Relaxed surfaces of ZnCdIn4Sn2As8 (P-4)

Miller indices refer to the conventional cell with roughly a = 6.1 Å, c = 12.1 Å. A slab's termination, or an adsorbate's site, needn't be the most stable one. Unless it was free, the lattice is the bulk crystal's, which may come from another functional.

A (001) slab (16 As, 2 Cd, 8 In, 4 Sn and 2 Zn atoms), relaxed in r2SCAN+rVV10 with the first 12 atoms held:
32
Lattice="8.5141 0 0 0 8.5141 0 0 0 26.4202" pbc="T T F"
As 0.018 2.033 11.809
As 4.239 2.224 11.809
As 4.275 6.29 11.809
As 8.496 6.481 11.809
Zn 0 0 13.21
In 4.257 0 13.21
In 0 4.257 13.21
Zn 4.257 4.257 13.21
As 6.481 0.018 14.611
As 6.29 4.239 14.611
As 2.224 4.275 14.611
As 2.033 8.496 14.611
In 0 0 6.558
Cd 4.257 0 8.263
As 1.247 4.251 8.612
As 7.267 4.263 8.612
As 1.829 0.041 8.746
As 6.685 8.473 8.746
Sn 2.036 2.247 10.239
In 6.465 2.224 10.232
In 2.049 6.29 10.232
Sn 6.478 6.267 10.239
In 2.059 2.091 16.196
Sn 6.443 2.093 16.17
Sn 2.071 6.421 16.17
In 6.455 6.424 16.196
As 4.3 1.772 17.783
As 8.466 1.766 17.835
As 0.048 6.748 17.835
As 4.214 6.743 17.783
In 4.257 4.257 17.933
Cd 0 4.257 18.087

A (001) slab (8 As, 1 Cd, 4 In, 2 Sn and 1 Zn atoms), relaxed in r2SCAN+rVV10 with the first 8 atoms held:
16
Lattice="6.0204 0 0 0 6.0204 0 0 0 24.8905" pbc="T T F"
In 3.01 0 10.266
Sn 0 3.01 10.257
As 4.596 1.45 11.809
As 1.425 4.57 11.809
Zn 0 0 13.21
In 3.01 3.01 13.21
As 1.45 1.425 14.611
As 4.57 4.596 14.611
In 0 0 6.473
Cd 3.01 3.01 8.161
As 1.272 1.3 8.635
As 4.748 4.721 8.635
Sn 3.01 0 16.208
In 0 3.01 16.244
As 3.877 2.113 17.702
As 2.143 3.907 17.702

A (102) slab (24 As, 3 Cd, 12 In, 6 Sn and 3 Zn atoms), relaxed in r2SCAN+rVV10 with the first 16 atoms held:
48
Lattice="6.0204 0 0 0 17.0278 0 0 0 25.1932" pbc="T T F"
Sn 0 12.73 11.447
In 0 0 11.487
As 4.496 2.145 11.505
In 0 4.303 11.534
As 4.57 6.516 11.504
Zn 0 8.513 11.487
As 4.596 10.529 11.452
As 4.516 14.868 11.483
As 1.425 8.479 13.503
As 1.524 0.017 13.633
In 3.01 6.385 13.616
In 3.01 10.595 13.569
As 1.504 12.766 13.585
Cd 3.01 14.899 13.616
Sn 3.01 2.168 13.656
As 1.45 4.273 13.746
As 4.485 2.073 6.855
As 4.389 10.773 6.947
As 4.404 14.819 6.98
As 4.264 6.431 7.066
In 5.633 4.273 7.699
In 5.617 8.634 7.723
Zn 5.558 12.765 7.7
Sn 5.635 16.955 7.687
Cd 3.16 2.133 9.192
In 3.107 10.669 9.237
As 1.433 12.725 9.248
In 3.028 14.824 9.262
As 1.575 0.026 9.363
As 1.579 4.241 9.399
Sn 3.002 6.444 9.376
As 1.496 8.567 9.524
As 4.613 6.256 15.709
As 4.607 14.881 15.718
In 0 0.083 15.814
As 4.604 2.31 15.756
Sn 0.013 8.473 15.755
As 4.491 10.593 15.77
In 0.069 12.674 15.808
Zn 0.125 4.291 15.872
In 2.584 2.21 17.407
In 2.571 6.326 17.37
Sn 2.647 14.894 17.355
Cd 2.549 10.576 17.506
As 1.197 4.25 18.097
As 1.189 8.429 18.077
As 1.358 12.838 18.128
As 1.38 17.011 18.116

A (110) slab (24 As, 3 Cd, 12 In, 6 Sn and 3 Zn atoms), relaxed in r2SCAN+rVV10 with the first 16 atoms held:
48
Lattice="8.5141 0 0 0 12.0402 0 0 0 25.1366" pbc="T T F"
As 4.239 1.401 11.447
In 6.386 2.944 11.543
Sn 2.129 2.953 11.543
As 8.5 7.55 11.53
In 2.129 9.096 11.543
Sn 6.386 9.087 11.543
As 0.018 1.401 11.639
As 4.271 7.55 11.556
Zn 0 0 13.671
In 4.257 0 13.671
As 2.142 4.49 13.657
As 6.373 4.49 13.685
In 0 6.02 13.671
Cd 4.257 6.02 13.671
As 2.033 10.639 13.69
As 6.481 10.639 13.653
As 0.05 7.487 6.856
As 8.481 1.316 7.035
As 4.224 7.356 7.02
As 4.31 1.197 7.075
Sn 2.126 8.72 7.714
In 6.402 8.684 7.731
In 2.185 2.554 7.775
Sn 6.347 2.6 7.752
Zn 4.285 0.102 9.347
Cd 0.032 6.211 9.251
In 8.508 0.011 9.396
As 2.09 4.544 9.431
As 6.457 4.565 9.392
In 4.261 6.037 9.384
As 2.259 10.677 9.374
As 6.275 10.65 9.423
As 0.011 1.446 15.653
As 4.257 1.443 15.843
As 4.269 7.582 15.779
As 8.511 7.561 15.806
In 2.124 3.022 15.93
Sn 6.398 2.96 15.855
Sn 2.13 9.089 15.859
In 6.392 9.161 15.926
Zn 4.326 11.613 17.406
Cd 0.068 5.582 17.507
In 4.198 5.567 17.453
In 8.461 11.611 17.487
As 2.242 10.464 18.044
As 6.382 4.28 18.074
As 2.148 4.242 18.241
As 6.281 10.436 18.204

A (100) slab (16 As, 2 Cd, 8 In, 4 Sn and 2 Zn atoms), relaxed in r2SCAN+rVV10 with the first 12 atoms held:
32
Lattice="6.0204 0 0 0 12.0402 0 0 0 26.5205" pbc="T T F"
In 3.01 0 11.724
Sn 0 2.953 11.724
Cd 3.01 6.02 11.724
In 0 9.096 11.724
As 1.504 4.49 13.21
As 4.496 7.55 13.23
As 4.596 1.401 13.284
As 1.45 10.639 13.31
Zn 0 0 14.735
In 3.01 2.944 14.735
In 0 6.02 14.735
Sn 3.01 9.087 14.735
As 2.047 5.382 6.977
As 3.796 7.123 7.109
Sn 2.542 9.217 8.404
In 5.956 6.289 8.524
In 2.678 3.776 8.888
Zn 0.063 11.916 9.521
As 1.587 1.591 10.091
As 4.387 10.436 10.112
As 4.724 4.611 10.235
As 1.48 7.606 10.235
As 1.496 1.396 16.102
As 4.396 10.759 16.129
As 4.494 4.469 16.316
As 1.534 7.564 16.388
In 0.339 9.698 17.441
Cd 2.23 5.146 17.5
Sn 0.265 3.051 17.7
In 3.079 0.239 17.906
As 5.258 1.137 19.331
As 0.94 11.361 19.373
